Relaxed surfaces of SrRh3O6 (P21/m)

Miller indices refer to the conventional cell with roughly a = 5.3 Å, b = 6.1 Å, c = 17.1 Å, beta = 95.9°. A slab's termination, or an adsorbate's site, needn't be the most stable one. Unless it was free, the lattice is the bulk crystal's, which may come from another functional.

A (001) slab (48 O, 24 Rh and 8 Sr atoms, net moment 0.1 μB), relaxed in r2SCAN with the first 30 atoms held:
80
Lattice="8.1231 0 0 1.1698 8.0384 0 0 0 32.4719" pbc="T T F"
Sr 1.667 0.421 13.32
Sr 6.313 4.44 13.32
Sr 5.326 0.886 13.469
Sr 1.849 4.905 13.469
O 3.503 0.593 15.163
O 0.657 1.588 15.228
O 5.878 2.648 15.163
O 2.977 3.601 15.178
O 8.149 4.613 15.163
O 5.304 5.607 15.228
O 2.401 6.667 15.163
O 7.624 7.62 15.178
Rh 7.031 1.265 16.221
Rh 4.121 2.279 16.213
Rh 1.229 3.272 16.221
Rh 3.555 5.284 16.221
Rh 8.767 6.298 16.213
Rh 5.875 7.291 16.221
Rh 1.799 0.268 16.305
Rh 6.446 4.287 16.305
O 7.626 2.923 17.124
O 4.149 6.942 17.124
O 5.281 0.938 17.212
O 2.401 1.965 17.247
O 4.679 3.936 17.247
O 1.804 4.957 17.212
O 7.047 5.985 17.247
O 1.202 7.955 17.247
Sr 2.945 3.638 19.089
Sr 7.592 7.657 19.089
Sr 5.244 5.676 8.064
O 3.468 5.389 9.531
O 5.784 7.392 9.531
O 6.961 1.381 9.595
O 4.041 2.396 9.574
O 1.124 3.358 9.595
O 6.377 4.366 9.577
O 8.663 6.394 9.574
O 1.725 0.353 9.66
Rh 8.089 0.021 10.534
Rh 5.209 1.053 10.497
Rh 2.307 2.046 10.534
Rh 1.701 5.045 10.497
Rh 7.543 3.018 10.561
Rh 4.607 4.031 10.588
Rh 6.964 6.069 10.588
Rh 4.045 7.062 10.591
O 3.489 0.695 11.63
O 0.555 1.706 11.579
O 5.764 2.673 11.635
O 2.866 3.715 11.562
O 8.141 4.729 11.635
O 5.195 5.733 11.61
O 2.302 6.695 11.63
O 7.527 7.747 11.562
O 5.261 0.954 20.942
O 2.379 1.982 20.933
O 4.666 3.964 20.937
O 1.792 4.98 20.942
O 7.021 6.001 20.937
O 1.189 7.979 20.933
O 4.119 6.976 21.043
O 7.586 2.968 21.053
Rh 1.791 0.277 21.923
Rh 6.996 1.28 21.922
Rh 1.219 3.31 21.922
Rh 6.409 4.329 21.886
Rh 4.088 2.293 21.958
Rh 3.53 5.309 21.974
Rh 8.759 6.333 21.958
Rh 5.854 7.32 21.974
O 3.504 0.622 22.864
O 2.935 3.623 22.902
O 5.28 5.635 22.89
O 2.373 6.671 22.864
O 7.608 7.665 22.902
O 0.629 1.62 22.954
O 5.836 2.648 22.956
O 8.156 4.654 22.956
Sr 7.585 2.97 24.435

A (12-1) slab (96 O, 48 Rh and 16 Sr atoms, net moment 1.8 μB), relaxed in r2SCAN:
160
Lattice="12.2763 0 0 -3.1047 17.1659 0 0 0 27.4732" pbc="T T F"
O 1.556 5.312 8.308
O 10.749 5.13 8.416
O 7.732 5.219 8.428
O 4.621 5.086 8.471
O 1.518 1.225 8.86
O 7.703 1.282 8.897
O 10.726 1.309 8.885
O 4.617 1.4 8.92
Rh 3.092 6.163 9.046
Rh 0.023 6.084 9.076
Rh 6.174 6.137 9.112
Rh 9.239 6.252 9.088
Sr -0.158 9.291 9.127
Sr 9.267 3.312 9.192
O 7.62 11.219 9.628
O -1.605 11.043 9.728
O 4.529 11.169 9.67
Rh 6.148 0.537 9.804
Rh 9.216 0.463 9.82
Rh 0.008 0.612 9.817
Rh 3.062 0.565 9.782
O 4.663 7.333 9.758
O 10.802 7.402 9.773
O 1.54 7.475 9.76
O 1.505 10.941 9.765
O 7.677 7.338 9.868
Sr 4.554 3.464 10.315
Sr 3.262 9.19 10.411
Rh 6.069 12.091 10.443
Rh -0.06 12.061 10.495
Rh 3.005 12.135 10.466
Rh 9.16 12.098 10.457
O 1.5 16.861 10.73
O 4.57 16.723 10.814
O 7.673 16.744 10.803
O -1.582 16.896 10.753
O 6.148 5.407 10.938
O 9.285 5.443 10.878
O 3.083 5.532 10.925
O 0.06 5.528 10.982
Sr 7.525 9.372 11.231
O -1.588 13.116 11.244
O 7.618 13.185 11.247
O 1.455 13.098 11.278
O 4.546 13.217 11.272
O 3.08 1.685 11.413
O 6.139 1.684 11.395
O 9.202 1.671 11.363
O 0.027 1.732 11.452
Rh 7.709 6.448 11.72
Rh 1.571 6.638 11.691
Rh 4.657 6.571 11.706
Rh 10.776 6.594 11.671
Sr 6.141 15.084 11.972
O 3.025 11.217 12.217
O 9.147 11.232 12.242
O 6.078 11.256 12.227
O -0.074 11.273 12.285
Rh 1.542 0.796 12.442
Rh 4.614 0.794 12.421
Rh 7.675 0.82 12.417
Rh 10.76 0.833 12.42
O 0.032 7.731 12.448
O 9.182 7.684 12.442
O 6.22 7.614 12.47
O 3.14 7.751 12.488
Sr 0.055 3.825 13.101
Rh 1.475 12.296 13.11
Rh 4.559 12.316 13.092
Rh 7.613 12.326 13.101
Rh -1.612 12.393 13.102
Sr -1.499 9.452 13.19
O -0.001 0.025 13.418
O -0.02 17.084 13.422
O 3.043 17.082 13.419
O 6.114 17.129 13.4
O 1.556 5.777 13.533
O 10.785 5.799 13.543
O 7.709 5.717 13.632
O 4.666 5.796 13.556
O 6.076 13.402 13.848
O 3.014 13.348 13.92
O -0.037 13.365 13.935
O 9.119 13.351 13.916
O 4.628 1.933 14.072
O 1.542 2.039 14.071
O 7.686 1.992 14.089
O 10.757 2.042 14.071
Sr 3.002 9.692 14.21
Rh 0.029 6.87 14.345
Rh 3.12 6.761 14.36
Rh 6.181 6.811 14.368
Rh 9.244 6.827 14.375
Sr 1.474 15.311 14.4
Rh 3.085 1.16 15.049
O -1.621 11.397 14.956
O 1.488 11.403 14.998
O 4.603 11.436 15.011
O 7.576 11.509 14.992
Rh 6.145 1.124 15.069
Rh 9.23 1.134 15.071
Rh 0.013 1.161 15.07
O 10.758 8.013 15.125
O 1.581 7.89 15.18
O 4.638 7.917 15.224
O 7.73 7.864 15.254
Sr 7.657 4.042 15.502
Rh -0.053 12.486 15.77
Rh 3.017 12.529 15.788
Rh 9.137 12.551 15.759
Rh 6.082 12.664 15.752
O 4.602 0.225 16.038
O 1.546 0.267 16.077
O 7.702 0.28 16.122
O 10.765 0.268 16.093
O 6.171 5.948 16.218
O 9.276 5.919 16.177
O 0.018 6.015 16.156
O 3.084 6.045 16.214
Sr 6.262 9.738 16.217
O -1.565 13.583 16.55
O 1.46 13.589 16.489
O 7.641 13.699 16.541
O 4.509 13.668 16.597
O 3.103 2.224 16.741
O 6.128 2.377 16.689
O 9.228 2.396 16.677
O 0.023 2.257 16.764
Rh 4.627 7.034 17.008
Rh 7.724 7.008 17.037
Rh 1.547 7.084 16.971
Sr -1.723 9.881 16.969
Rh 10.822 6.88 17.093
Sr 9.241 15.644 17.179
O 6.111 11.76 17.596
Rh 4.62 1.341 17.674
Rh 1.565 1.383 17.709
Rh 10.755 1.412 17.686
Rh 7.688 1.484 17.668
O -0.021 11.622 17.682
O 2.988 11.703 17.678
O 9.139 11.748 17.687
O 6.182 7.913 17.838
O 9.322 7.87 17.804
O 3.103 8.055 17.754
O 0.001 8.163 17.799
Sr 4.531 15.791 18.295
Sr 1.67 9.817 18.38
Rh 4.553 12.845 18.38
Rh -1.574 12.916 18.416
Rh 7.623 12.944 18.356
Rh 1.494 13.014 18.388
O 0.009 0.542 18.567
O 6.179 0.633 18.599
O 3.11 0.723 18.629
O 9.2 0.658 18.586
O 6.066 13.868 19.046
O 9.174 13.988 19.003
O 3.043 13.967 19.055
O -0.043 13.766 19.167

A (101) slab (72 O, 36 Rh and 12 Sr atoms, net moment 2.4 μB), relaxed in r2SCAN with the first 61 atoms held:
120
Lattice="6.1436 0 0 0 18.4674 0 0 0 31.4567" pbc="T T F"
O 4.608 2.508 11.95
O 1.536 2.552 11.974
Rh 3.074 1.247 12.404
Rh 6.142 1.247 12.404
O 1.536 8.253 12.613
O 4.608 8.346 12.616
Rh 1.536 13.376 12.716
Rh 4.608 13.426 12.756
O 4.608 0.082 12.859
O 1.536 18.456 12.856
Rh 0.002 7.088 13.068
Rh 3.07 7.088 13.068
O 1.536 5.827 13.521
O 4.608 5.783 13.498
O 0.025 13.987 13.931
O 3.047 13.987 13.931
O 4.608 11.803 13.991
O 1.536 11.898 14.03
Sr 1.536 3.474 14.22
O 3.106 1.538 14.472
O 6.109 1.538 14.472
Rh 4.608 0.151 14.839
Rh 1.536 0.235 14.876
Sr 4.608 9.416 14.944
O 3.101 7.367 15.082
O 6.114 7.367 15.082
Rh 0 12.388 15.192
Rh 3.072 12.388 15.192
O 0.03 17.408 15.303
O 3.042 17.408 15.303
Sr 1.536 15.359 15.44
Rh 4.608 6.073 15.508
Rh 1.536 6.157 15.546
O 0.034 4.77 15.913
O 3.037 4.77 15.913
Sr 4.608 2.834 16.164
O 4.608 12.878 16.354
O 1.536 12.973 16.393
O 3.097 10.789 16.453
O 6.118 10.789 16.453
O 1.536 0.526 16.886
O 4.608 0.481 16.863
Rh 3.074 17.688 17.316
Rh 6.142 17.688 17.316
O 1.536 6.226 17.525
O 4.608 6.32 17.528
Rh 1.536 11.349 17.629
Rh 4.608 11.4 17.668
O 1.536 16.429 17.769
O 4.608 16.523 17.772
Rh 0.002 5.061 17.981
Rh 3.07 5.061 17.981
O 1.536 3.8 18.434
O 4.608 3.756 18.411
O 0.025 11.96 18.844
O 3.047 11.96 18.844
O 4.608 9.776 18.904
O 1.536 9.871 18.943
Sr 1.536 1.448 19.133
O 3.106 17.979 19.384
O 6.109 17.979 19.384
O 1.536 10.019 7.602
O 4.608 10.199 7.781
Rh 3.075 9.043 8.15
Rh 6.141 9.043 8.15
O 1.536 7.731 8.566
O 4.608 7.755 8.573
O 1.536 14.08 9.138
O 4.608 13.714 9.154
Sr 1.536 5.401 9.285
O 3.099 3.574 9.665
O 6.117 3.574 9.665
Rh 4.608 2.249 9.978
Rh 1.536 2.332 10.024
Sr 4.608 11.397 9.985
O 3.095 9.315 10.114
O 6.12 9.315 10.114
Rh 3.083 14.331 10.22
Rh 6.132 14.331 10.22
O 0.037 0.948 10.379
O 3.035 0.948 10.379
Rh 1.536 8.112 10.608
Rh 4.608 8.053 10.573
Sr 1.536 17.375 10.791
O 0.038 6.775 10.997
O 3.033 6.775 10.997
Sr 4.608 4.875 11.245
O 4.608 14.932 11.408
O 1.536 15.016 11.441
O 3.093 12.837 11.532
O 6.122 12.837 11.532
Sr 4.608 7.368 19.821
Rh 4.608 16.64 19.769
Rh 1.536 16.699 19.805
O 3.106 5.3 20.005
O 6.109 5.3 20.005
Rh 3.077 10.345 20.096
Rh 6.139 10.345 20.096
O 0.028 15.429 20.248
O 3.044 15.429 20.248
Rh 4.608 3.935 20.357
Rh 1.536 4.028 20.41
Sr 1.536 13.313 20.356
O 0.026 2.698 20.726
O 3.046 2.698 20.726
Sr 4.608 0.871 21.117
O 1.536 10.912 21.298
O 4.608 10.91 21.278
O 3.106 8.732 21.359
O 6.11 8.732 21.359
O 1.536 16.968 21.81
O 4.608 16.993 21.815
Rh 0.003 15.674 22.212
Rh 3.069 15.674 22.212
Rh 1.536 9.392 22.559
Rh 4.608 9.449 22.585
O 1.536 14.518 22.567
O 4.608 14.69 22.744
O 0.013 9.754 23.636
O 3.058 9.754 23.636

A (100) slab (48 O, 24 Rh and 8 Sr atoms, net moment 3 μB), relaxed in r2SCAN with the first 34 atoms held:
80
Lattice="6.1436 0 0 0 17.1591 0 0 0 28.5977" pbc="T T F"
Rh 4.608 4.798 12.176
Rh 1.536 4.889 12.188
O 0.025 0.101 12.633
O 3.047 0.101 12.633
Sr 4.608 7.748 12.679
O 0.03 3.771 12.967
O 3.042 3.771 12.967
O 1.536 11.388 13.011
O 4.608 11.479 12.987
O 4.608 15.184 13.316
O 1.536 15.286 13.326
Sr 1.536 1.848 13.686
Rh 0.002 10.402 13.781
Rh 3.07 10.402 13.781
O 1.536 5.743 14.031
O 4.608 5.694 14.021
Rh 0 16.089 14.299
Rh 3.072 16.089 14.299
O 1.536 9.324 14.576
O 4.608 9.275 14.567
Rh 3.074 4.616 14.817
Rh 6.142 4.616 14.817
Sr 4.608 13.17 14.912
O 4.608 16.891 15.272
O 1.536 16.993 15.282
O 1.536 3.54 15.61
O 4.608 3.63 15.587
O 3.101 11.247 15.63
O 6.114 11.247 15.63
Sr 1.536 7.27 15.919
O 3.097 14.918 15.965
O 6.118 14.918 15.965
Rh 4.608 10.129 16.41
Rh 1.536 10.22 16.421
O 1.536 11.647 7.712
O 4.608 11.866 7.829
O 1.536 15.974 8.089
O 4.608 15.801 8.152
Rh 3.073 10.863 8.513
Rh 6.142 10.863 8.513
Rh 0.007 16.613 9.034
Rh 3.065 16.613 9.034
O 1.536 9.719 9.281
O 4.608 9.75 9.284
Sr 4.608 13.679 9.538
O 1.536 0.355 9.981
O 4.608 0.358 9.987
O 3.099 11.689 10.313
O 6.116 11.689 10.313
Sr 1.536 7.649 10.615
O 3.107 15.482 10.644
O 6.109 15.482 10.644
Rh 4.608 10.607 11.113
Rh 1.536 10.666 11.13
O 3.101 5.988 11.484
O 6.115 5.988 11.484
Rh 1.536 16.356 11.642
Rh 4.608 16.405 11.654
O 0.039 9.494 11.883
O 3.033 9.494 11.883
O 3.11 5.533 16.722
O 6.106 5.533 16.722
Rh 1.536 15.874 16.9
Rh 4.608 15.933 16.942
O 0.025 9.032 17.124
O 3.047 9.032 17.124
Rh 4.608 4.345 17.458
Rh 1.536 4.404 17.476
O 0.032 16.685 17.859
O 3.04 16.685 17.859
Sr 4.608 7.331 17.993
O 0.018 3.296 18.222
O 3.054 3.296 18.222
Sr 1.536 1.313 18.704
O 1.536 5.175 19.345
O 4.608 5.23 19.346
Rh 0.002 4.023 20.057
Rh 3.069 4.023 20.057
O 1.536 2.924 20.635
O 4.608 3.202 20.822

A (12-2) slab (96 O, 48 Rh and 16 Sr atoms, net moment 1.6 μB), relaxed in r2SCAN with the first 71 atoms held:
160
Lattice="12.2763 0 0 4.5707 17.6433 0 0 0 26.694" pbc="T T F"
O 1.525 0.597 11.232
O 4.611 0.699 11.225
Rh 4.662 7.532 11.247
Rh 10.799 7.531 11.244
O 7.688 0.608 11.274
O 10.749 0.6 11.251
Rh 7.72 7.451 11.273
Rh 13.856 7.54 11.251
O 6.136 2.749 11.582
O 9.213 2.658 11.632
O 3.075 2.757 11.606
O 12.299 2.76 11.625
Rh 4.539 13.46 11.606
Rh 7.596 13.469 11.612
Rh 10.675 13.549 11.584
Rh 13.733 13.468 11.609
O 6.209 8.714 11.846
O 9.223 8.775 11.822
O 12.343 8.763 11.836
O 3.12 8.79 11.879
Sr 10.85 10.635 12.239
O 15.28 14.65 12.212
O 6.061 14.677 12.177
O 12.229 14.69 12.226
O 9.113 14.569 12.25
Sr 13.77 16.686 12.583
Rh 1.55 1.983 12.719
Rh 4.612 2.014 12.715
Rh 7.673 2.045 12.711
Rh 10.75 2.014 12.715
Sr 12.301 4.985 12.847
O 10.791 7.022 13.217
O 13.841 6.982 13.204
O 4.681 7.102 13.179
Sr 2.944 11.037 13.19
O 7.733 6.995 13.253
O 4.571 12.896 13.608
O 10.674 12.881 13.55
O 13.727 12.909 13.594
O 7.585 12.957 13.584
O 3.087 1.279 13.847
O 6.148 1.271 13.824
O 9.2 1.268 13.805
O 12.287 1.371 13.798
Rh 3.119 8.123 13.846
Rh 6.198 8.202 13.818
Rh 9.255 8.212 13.824
Rh 12.338 8.203 13.821
O 4.612 3.329 14.205
O 1.535 3.421 14.156
O 7.698 3.432 14.198
O 10.75 3.428 14.179
Rh 9.132 14.14 14.183
Rh 12.214 14.131 14.179
Rh 15.272 14.141 14.186
Rh 6.074 14.22 14.157
O 4.622 9.447 14.395
O 7.742 9.434 14.409
O 13.885 9.386 14.419
O 10.795 9.462 14.453
O 13.737 15.348 14.75
Sr 6.249 11.306 14.813
O 4.512 15.241 14.824
O 10.679 15.321 14.786
O 7.628 15.361 14.8
Sr 9.169 17.358 15.157
Rh 3.072 2.717 15.285
Rh 6.149 2.686 15.288
Rh 9.226 2.654 15.292
Rh 12.287 2.686 15.288
Sr 7.7 5.657 15.42
O 1.564 5.873 8.024
O 10.751 5.735 8.134
O 7.741 5.839 8.129
O 4.637 5.69 8.204
Sr 12.117 9.849 8.192
O 4.471 11.849 8.438
O 7.59 11.821 8.404
O 13.788 11.56 8.471
O 10.655 11.67 8.495
Rh 12.307 6.723 8.709
Rh 3.097 6.804 8.667
Rh 6.18 6.814 8.72
Rh 9.253 6.933 8.686
Rh 15.246 12.956 8.933
Rh 9.148 12.831 9.047
Rh 6.054 12.866 9.023
O 1.521 1.832 9.074
O 10.725 2.106 9.122
Sr 9.241 4.062 9.14
Rh 12.224 12.777 9.063
O 4.625 2.118 9.151
O 7.688 2.053 9.157
O 4.65 8.065 9.235
O 13.82 8.164 9.245
O 7.687 8.092 9.32
O 10.833 8.122 9.274
Sr 3.226 10.015 9.609
O 10.693 13.957 9.626
O 7.604 14.082 9.648
O 13.755 13.973 9.66
O 4.509 14.118 9.674
Rh 3.08 1.428 10.119
Rh 12.264 1.47 10.113
Rh 6.152 1.388 10.155
Rh 9.21 1.352 10.157
Sr 4.583 4.325 10.248
Sr 7.528 10.287 10.319
Sr 6.092 16.021 10.275
O 6.173 6.314 10.63
O 9.287 6.333 10.57
O 3.101 6.376 10.612
O 12.336 6.367 10.668
O 6.051 12.291 10.916
O 9.15 12.254 10.954
O 12.201 12.3 10.967
O 15.289 12.18 11.062
O 6.197 7.705 15.792
O 9.255 7.664 15.786
O 3.12 7.759 15.813
O 12.352 7.793 15.773
Sr 10.553 11.782 15.852
O 6.093 13.619 16.1
O 12.256 13.591 16.21
O 15.24 13.63 16.181
O 9.136 13.686 16.21
Rh 4.649 8.944 16.336
Rh 7.739 8.958 16.342
Rh 13.869 8.951 16.332
O 1.545 1.918 16.398
O 10.765 1.923 16.403
O 4.599 1.958 16.387
O 7.682 1.953 16.364
Rh 10.798 8.889 16.362
Rh 4.542 14.834 16.713
Rh 7.6 14.897 16.716
Rh 10.69 14.955 16.749
Rh 13.76 15.036 16.709
O 3.083 4.032 16.805
O 12.292 4.005 16.815
O 6.184 4.091 16.765
O 9.187 4.069 16.767
O 12.299 10.191 16.831
O 6.191 9.989 16.924
O 9.278 9.997 16.941
O 3.135 10.102 16.871
Sr 13.959 11.906 17.219
O 9.138 16.044 17.224
O 6.042 15.915 17.299
O 15.323 16.02 17.319
O 12.223 15.897 17.375
Sr 12.26 0.263 17.578
Rh 1.558 3.234 17.858
Rh 7.684 3.197 17.885
Rh 10.75 3.241 17.859
Rh 4.612 3.264 17.869
O 12.28 2.47 18.814
O 3.098 2.748 18.879
O 9.214 2.722 18.884
O 6.15 2.761 18.89

A (10-1) slab (48 O, 24 Rh and 8 Sr atoms, net moment 3.2 μB), relaxed in r2SCAN with the first 32 atoms held:
80
Lattice="6.1436 0 0 0 17.4444 0 0 0 26.3382" pbc="T T F"
Sr 1.536 3.688 11.285
Rh 4.608 12.405 11.37
Rh 1.536 12.495 11.354
Rh 3.074 6.668 11.524
Rh 6.142 6.668 11.524
Sr 1.536 9.532 11.77
O 1.536 0.033 12.069
O 4.608 17.377 12.091
O 0.034 11.556 12.439
O 3.037 11.556 12.439
O 1.536 5.883 12.606
O 4.608 5.962 12.556
Rh 0 1.092 12.753
Rh 3.072 1.092 12.753
O 4.608 13.746 12.901
O 1.536 13.667 12.951
O 3.106 8.074 13.068
O 6.109 8.074 13.068
O 4.608 2.152 13.437
O 1.536 2.252 13.416
Sr 4.608 10.098 13.737
Rh 0.002 12.961 13.983
Rh 3.07 12.961 13.983
Rh 1.536 7.225 14.136
Rh 4.608 7.134 14.153
Sr 4.608 15.942 14.222
O 3.097 0.481 14.696
O 6.118 0.481 14.696
O 4.608 12.125 15.074
O 1.536 12.174 15.068
O 0.03 6.395 15.218
O 3.042 6.395 15.218
O 1.536 12.656 7.779
O 4.608 12.944 7.83
O 3.121 7.076 8.016
O 6.094 7.076 8.016
Sr 4.608 8.983 8.454
Rh 0.007 12.078 8.726
Rh 3.064 12.078 8.726
Rh 4.608 6.15 8.949
Rh 1.536 6.32 8.916
Sr 4.608 14.999 9.238
O 3.101 16.904 9.534
O 6.114 16.904 9.534
O 1.536 11.118 9.782
O 4.608 11.089 9.761
O 0.059 5.333 9.985
O 3.013 5.333 9.985
Rh 1.536 0.449 10.184
Rh 4.608 0.521 10.207
O 3.104 13.244 10.332
O 6.111 13.244 10.332
O 4.608 7.458 10.419
O 1.536 7.492 10.455
O 0.036 1.709 10.792
O 3.036 1.709 10.792
Rh 1.536 1.576 15.375
Rh 4.608 1.628 15.372
O 3.132 14.306 15.508
O 6.084 14.306 15.508
O 4.608 8.54 15.681
O 1.536 8.59 15.701
O 0.029 2.744 16.083
O 3.043 2.744 16.083
Rh 1.536 13.495 16.54
Sr 1.536 4.735 16.597
Rh 4.608 13.331 16.583
Rh 3.081 7.647 16.77
Rh 6.134 7.647 16.77
Sr 1.536 10.669 17.068
O 1.536 0.978 17.284
O 4.608 0.98 17.289
O 0.05 12.579 17.477
O 3.022 12.579 17.477
O 1.536 6.904 17.748
O 4.608 7.118 17.741
Rh 3.079 2.108 17.948
Rh 6.136 2.108 17.948
O 1.536 3.129 18.571
O 4.608 2.988 18.677

A (120) slab (96 O, 48 Rh and 16 Sr atoms, net moment 1.9 μB), relaxed in r2SCAN with the first 71 atoms held:
160
Lattice="12.2763 0 0 1.4962 17.0938 0 0 0 28.3546" pbc="T T F"
Rh 3.046 16.659 11.986
Rh 6.108 16.69 11.992
Rh 9.17 16.721 11.998
Rh 12.246 16.69 11.992
Rh 7.72 5.216 12.254
Rh 1.58 5.307 12.26
Rh 4.662 5.3 12.254
Rh 10.799 5.3 12.251
Sr 7.545 8.192 12.506
O 10.662 11.968 12.635
O 1.438 11.843 12.673
O 7.604 11.931 12.661
O 4.554 11.966 12.686
O 7.645 15.648 12.826
O 10.697 15.65 12.807
O 1.506 15.75 12.831
O 4.584 15.648 12.851
Sr 12.301 2.39 13.012
O 6.209 6.247 13.181
O 3.12 6.31 13.235
O 9.223 6.313 13.176
O 12.343 6.297 13.185
O 2.999 9.842 13.405
O 9.172 9.839 13.464
O 6.052 9.855 13.455
O 12.186 9.905 13.459
Sr 6.094 13.762 13.628
O 4.612 0.402 13.809
O 1.535 0.504 13.789
O 7.698 0.502 13.833
O 10.75 0.504 13.814
O 1.565 4.186 13.954
O 7.733 4.184 14.005
O 10.791 4.22 13.979
O 4.681 4.309 13.967
Sr 10.85 7.96 14.134
Rh 4.539 10.845 14.38
Rh 1.456 10.852 14.386
Rh 7.596 10.852 14.389
Rh 10.675 10.936 14.386
Rh 10.722 16.525 14.642
Rh 1.507 16.556 14.648
Rh 7.645 16.556 14.648
Rh 4.569 16.586 14.654
Rh 3.119 5.081 14.91
Rh 6.198 5.165 14.907
Rh 9.255 5.172 14.916
Rh 12.338 5.165 14.91
Sr 2.944 8.057 15.162
O 9.113 11.709 15.329
O 3.003 11.797 15.317
O 6.061 11.834 15.291
O 12.229 11.831 15.343
O 3.044 15.513 15.482
O 6.096 15.516 15.463
O 12.259 15.514 15.507
O 9.182 15.616 15.487
Sr 7.7 2.255 15.668
O 1.608 6.113 15.837
O 4.622 6.178 15.832
O 7.742 6.162 15.842
O 10.795 6.175 15.891
O 1.451 9.721 16.111
O 4.571 9.705 16.12
O 10.674 9.708 16.061
O 7.585 9.77 16.116
Sr 1.493 13.627 16.284
O 9.211 0.369 16.446
O 12.288 0.267 16.465
O 3.098 0.367 16.489
O 6.15 0.369 16.47
O 1.51 0.489 8.515
O 7.708 0.547 8.586
O 10.715 0.566 8.569
O 4.628 0.689 8.62
O 1.564 4.61 8.681
O 4.653 4.416 8.786
O 10.745 4.423 8.774
O 7.749 4.539 8.807
Sr 9.254 2.516 9.196
Rh 4.561 16.821 9.336
Rh 10.709 16.689 9.38
Rh 1.501 16.825 9.369
Rh 7.644 16.789 9.375
Rh 12.307 5.224 9.582
Rh 3.102 5.321 9.562
Rh 6.195 5.344 9.629
Rh 9.25 5.439 9.643
Sr 12.115 8.35 10.014
O 9.164 15.637 10.243
O 12.269 15.633 10.216
O 3.029 15.824 10.161
O 6.095 15.822 10.162
Sr 4.584 2.504 10.309
O 4.654 6.359 10.462
O 10.837 6.412 10.523
O 1.542 6.458 10.5
O 7.693 6.395 10.595
O 10.655 10.01 10.817
O 1.494 9.879 10.919
O 7.593 10.039 10.88
O 4.515 10.105 10.867
O 3.074 0.608 11.112
O 6.148 0.622 11.112
O 9.207 0.595 11.073
O 12.291 0.613 11.143
O 6.169 4.314 11.307
O 9.287 4.339 11.271
O 3.104 4.371 11.311
Sr 10.723 13.934 11.251
O 12.336 4.349 11.365
Sr 3.25 8.065 11.386
Rh 9.116 10.885 11.725
Rh 12.21 10.869 11.746
Rh 6.055 10.897 11.752
Rh 3 10.98 11.767
O 6.196 4.086 16.635
O 9.261 4.063 16.62
O 3.116 4.147 16.673
O 12.351 4.191 16.656
Rh 9.13 10.709 17.039
Rh 12.214 10.693 17.04
Rh 6.058 10.823 17.044
Sr 6.248 7.894 17.115
Rh 3.009 10.71 17.051
Rh 3.065 16.382 17.268
Rh 6.098 16.356 17.262
Rh 9.18 16.375 17.261
Rh 12.254 16.376 17.276
Rh 1.594 5.136 17.533
Rh 4.649 5.105 17.528
Rh 7.74 5.117 17.538
Rh 10.798 5.066 17.541
Sr 10.542 7.981 17.949
O 1.463 11.669 17.91
O 4.491 11.717 17.934
O 7.624 11.734 17.945
O 10.694 11.673 17.945
O 1.513 15.425 18.014
O 7.65 15.477 18.091
O 10.702 15.465 18.097
O 4.593 15.596 18.096
O 9.268 5.954 18.421
O 3.15 6.093 18.372
O 12.299 6.178 18.377
O 6.191 5.879 18.452
Sr 9.16 13.624 18.68
O 12.248 9.597 18.847
O 2.991 9.697 18.845
O 6.057 9.738 18.793
O 9.128 9.714 18.883
Sr 1.701 7.697 19.235
Rh 4.545 10.816 19.678
Rh 7.598 10.817 19.689
Rh 10.675 10.812 19.721
Rh 1.475 10.859 19.725
O 9.15 11.843 20.399
O 6.068 11.565 20.516
O 3.015 11.546 20.564
O 12.21 11.556 20.565
